Relaxed structures: Pm-3m KMgF3(100) on Imma Zn2SnO4(001) [spinel (100)]

5 cells of KMgF3(100) on 2 of Zn2SnO4(001), with [02-1] along [110]; the film is strained by −0.1% and −4.2% in the plane and +1.6% along its normal. The learned potential PET-MAD placed the film on the substrate, for up to three pairs of terminations. DFT then relaxed up to 6 Å on each side of the interface, with the rest of the substrate held and the rest of the film rigid, and the same atoms of each slab alone.

The interface (F75K25Mg25O96Sn24Zn48), relaxed in r2SCAN+rVV10:
293
Lattice="5.9844 6.236 0 -5.9844 6.236 0 0 0 60.48" pbc="T T F"
Zn -3.006 4.676 7.856
Zn 2.978 4.676 7.856
O -0.004 0.123 8.105
O -0.002 2.992 8.106
O -0.004 6.359 8.105
O -0.002 9.228 8.106
Zn -1.316 1.558 8.241
Zn 1.309 1.557 8.248
Zn -1.316 7.794 8.241
Zn 1.309 7.793 8.248
O -2.995 6.438 8.295
O 2.989 6.438 8.295
O -2.995 9.149 8.293
O 2.989 9.149 8.293
Zn -0.003 4.676 8.971
Zn -0.003 10.912 8.971
O -4.354 4.675 10.331
O -1.631 4.677 10.334
O 1.63 4.675 10.331
O 4.353 4.677 10.334
Sn -2.993 6.254 10.405
Sn 2.992 6.254 10.405
O -4.377 7.794 10.407
O -1.608 7.794 10.408
O 1.607 7.794 10.407
O 4.376 7.794 10.408
Sn -2.992 9.334 10.404
Sn 2.992 9.334 10.404
Zn 0.001 1.558 11.605
Zn 0.001 7.794 11.605
O -2.993 3.232 12.437
O 2.992 3.232 12.437
O -2.993 6.123 12.437
O 2.992 6.123 12.437
Zn -4.488 4.677 12.532
Zn -1.496 4.677 12.532
Zn 1.496 4.677 12.532
Zn 4.488 4.677 12.532
O 0 3.224 12.658
O 0 6.13 12.658
O 0 9.46 12.658
O 0 12.366 12.658
Zn -2.992 7.795 13.475
Zn 2.992 7.795 13.475
Sn 0 0 14.696
O -1.399 1.559 14.702
O 1.399 1.559 14.702
Sn 0 3.118 14.696
O -1.399 4.677 14.691
O 1.399 4.677 14.691
Sn 0 6.236 14.696
O -1.399 7.795 14.702
O 1.399 7.795 14.702
Sn 0 9.354 14.696
O -1.399 10.913 14.691
O 1.399 10.913 14.691
Zn -2.992 4.677 15.918
Zn 2.992 4.677 15.918
O 0 0.106 16.734
O 0 3.013 16.734
O 0 6.341 16.734
O 0 9.248 16.734
Zn -1.496 1.559 16.861
Zn 1.496 1.559 16.861
Zn -1.496 7.795 16.861
Zn 1.496 7.795 16.861
O -2.992 6.341 16.988
O 2.992 6.341 16.988
O -2.992 9.248 16.988
O 2.992 9.248 16.988
Zn 0 4.677 17.804
Zn 0 10.913 17.804
Sn -2.992 3.118 19.026
Sn 2.992 3.118 19.026
O -4.391 4.677 19.032
O -1.593 4.677 19.032
O 1.593 4.677 19.032
O 4.391 4.677 19.032
Sn -2.992 6.236 19.026
Sn 2.992 6.236 19.026
O -4.391 7.795 19.021
O -1.593 7.795 19.021
O 1.593 7.795 19.021
O 4.391 7.795 19.021
Zn 0 1.559 20.248
Zn 0 7.795 20.248
O -2.992 3.224 21.064
O 2.992 3.224 21.064
O -2.992 6.13 21.064
O 2.992 6.13 21.064
Zn -4.488 4.677 21.191
Zn -1.496 4.677 21.191
Zn 1.496 4.677 21.191
Zn 4.488 4.677 21.191
O 0 3.224 21.318
O 0 6.13 21.318
O 0 9.46 21.318
O 0 12.366 21.318
Zn -2.992 7.795 22.134
Zn 2.992 7.795 22.134
Sn 0 0 23.356
O -1.399 1.559 23.362
O 1.399 1.559 23.362
Sn 0 3.118 23.356
O -1.399 4.677 23.35
O 1.399 4.677 23.35
Sn 0 6.236 23.356
O -1.399 7.795 23.362
O 1.399 7.795 23.362
Sn 0 9.354 23.356
O -1.399 10.913 23.35
O 1.399 10.913 23.35
Zn -2.992 4.677 24.578
Zn 2.992 4.677 24.578
O 0 0.106 25.394
O 0 3.013 25.394
O 0 6.341 25.394
O 0 9.248 25.394
Zn -1.496 1.559 25.521
Zn 1.496 1.559 25.521
Zn -1.496 7.795 25.521
Zn 1.496 7.795 25.521
O -2.992 6.341 25.648
O 2.992 6.341 25.648
O -2.992 9.248 25.648
O 2.992 9.248 25.648
Zn 0 4.677 26.464
Zn 0 10.913 26.464
O 4.382 7.808 27.648
Sn 2.996 3.122 27.677
O -4.385 4.668 27.692
O -1.599 4.671 27.672
O 1.594 4.683 27.715
O 4.38 4.689 27.687
Sn -3.01 6.231 27.676
Sn 2.988 6.247 27.688
O -4.386 7.801 27.667
O -1.607 7.78 27.662
O 1.589 7.794 27.663
Sn 2.979 9.347 27.69
Zn -0.013 1.582 28.847
Zn -0.012 7.766 28.867
O -2.946 3.212 29.75
O 3.009 3.208 29.703
Zn -1.423 4.686 29.739
O -2.948 6.089 29.716
O 3.008 6.214 29.734
Zn 4.484 4.708 29.823
Zn -4.436 4.646 29.889
Zn 1.571 4.695 29.884
O 0.029 9.443 29.868
O 0.022 12.386 29.859
O -0.063 3.215 29.967
O 0.01 6.119 29.972
Zn -2.949 7.766 30.773
Zn 3.03 7.834 30.922
O 1.455 4.683 31.891
Sn -5.953 6.227 31.873
O -1.331 7.73 31.911
Sn -0.097 9.367 31.88
O -1.365 10.939 31.914
O 1.404 1.542 31.952
Sn 0.116 3.093 31.97
Sn 0.109 6.252 32.011
O 1.319 10.903 31.993
O -1.324 1.51 32.206
O 1.351 7.915 32.24
O -1.029 4.637 32.602
F -5.681 6.378 34.074
F -0.709 9.153 34.082
F 0.259 6.504 34.249
Mg 4.497 7.138 34.487
Mg 1.059 8.373 34.526
Mg -2.665 9.665 34.47
F -0.726 2.692 34.575
F 1.485 4.004 34.556
Mg -0.377 4.605 34.621
F 3.937 5.268 34.633
Mg -3.826 5.865 34.56
F -3.216 7.765 34.558
F 1.573 10.234 34.719
F 2.762 7.716 34.786
F -2.093 5.294 34.946
K 0.979 2.197 36.549
K 2.169 5.846 36.532
F 4.687 7.097 36.529
F 0.798 8.302 36.505
F -2.573 9.589 36.507
K -0.267 10.855 36.539
K -2.648 3.355 36.586
F -0.193 4.664 36.587
F -4.039 5.995 36.555
K -1.513 7.134 36.588
F -2.069 5.261 38.525
F 3.924 5.258 38.544
Mg 4.541 7.126 38.543
F 2.733 7.741 38.493
Mg 0.929 8.361 38.546
F 1.541 10.23 38.527
F -0.863 2.769 38.567
F 1.545 4.006 38.56
Mg -0.258 4.638 38.571
Mg -3.871 5.886 38.555
F 0.337 6.502 38.593
F -3.249 7.756 38.569
F -0.854 9.004 38.586
Mg -2.644 9.623 38.557
F -5.653 6.498 38.653
K 0.936 2.138 40.57
K -2.654 3.385 40.57
F -0.261 4.633 40.57
F -3.851 5.88 40.57
K 2.133 5.88 40.57
K -1.458 7.127 40.57
F 4.527 7.127 40.57
F 0.936 8.374 40.57
F -2.654 9.621 40.57
K -0.261 10.869 40.57
F -0.859 2.762 42.576
F 1.535 4.009 42.576
Mg -0.261 4.633 42.576
F -2.056 5.256 42.576
F 3.928 5.256 42.576
Mg -3.851 5.88 42.576
F -5.646 6.503 42.576
F 0.338 6.503 42.576
Mg 4.527 7.127 42.576
F -3.253 7.751 42.576
F 2.732 7.751 42.576
Mg 0.936 8.374 42.576
F -0.859 8.998 42.576
Mg -2.654 9.621 42.576
F 1.535 10.245 42.576
K 0.936 2.138 44.582
K -2.654 3.385 44.582
F -0.261 4.633 44.582
F -3.851 5.88 44.582
K 2.133 5.88 44.582
K -1.458 7.127 44.582
F 4.527 7.127 44.582
F 0.936 8.374 44.582
F -2.654 9.621 44.582
K -0.261 10.869 44.582
F -0.859 2.762 46.588
F 1.535 4.009 46.588
Mg -0.261 4.633 46.588
F -2.056 5.256 46.588
F 3.928 5.256 46.588
Mg -3.851 5.88 46.588
F -5.646 6.503 46.588
F 0.338 6.503 46.588
Mg 4.527 7.127 46.588
F -3.253 7.751 46.588
F 2.732 7.751 46.588
Mg 0.936 8.374 46.588
F -0.859 8.998 46.588
Mg -2.654 9.621 46.588
F 1.535 10.245 46.588
K 0.931 2.134 48.594
K -2.659 3.381 48.594
F -0.263 4.633 48.598
F -3.853 5.88 48.598
K 2.128 5.876 48.594
K -1.462 7.123 48.594
F 4.525 7.128 48.598
F 0.934 8.375 48.598
F -2.656 9.622 48.598
K -0.266 10.864 48.594
F -0.861 2.761 50.603
F 1.533 4.009 50.604
Mg -0.262 4.634 50.614
F -2.058 5.257 50.604
F 3.926 5.255 50.603
Mg -3.853 5.881 50.614
F -5.648 6.504 50.604
F 0.336 6.503 50.603
Mg 4.525 7.128 50.614
F -3.255 7.75 50.603
F 2.73 7.751 50.604
Mg 0.934 8.375 50.614
F -0.861 8.998 50.604
Mg -2.656 9.623 50.614
F 1.532 10.244 50.603
K 0.935 2.14 52.576
K -2.656 3.387 52.576
F -0.263 4.635 52.622
F -3.853 5.883 52.622
K 2.132 5.882 52.576
K -1.459 7.129 52.576
F 4.525 7.13 52.622
F 0.934 8.377 52.622
F -2.657 9.624 52.622
K -0.262 10.87 52.576
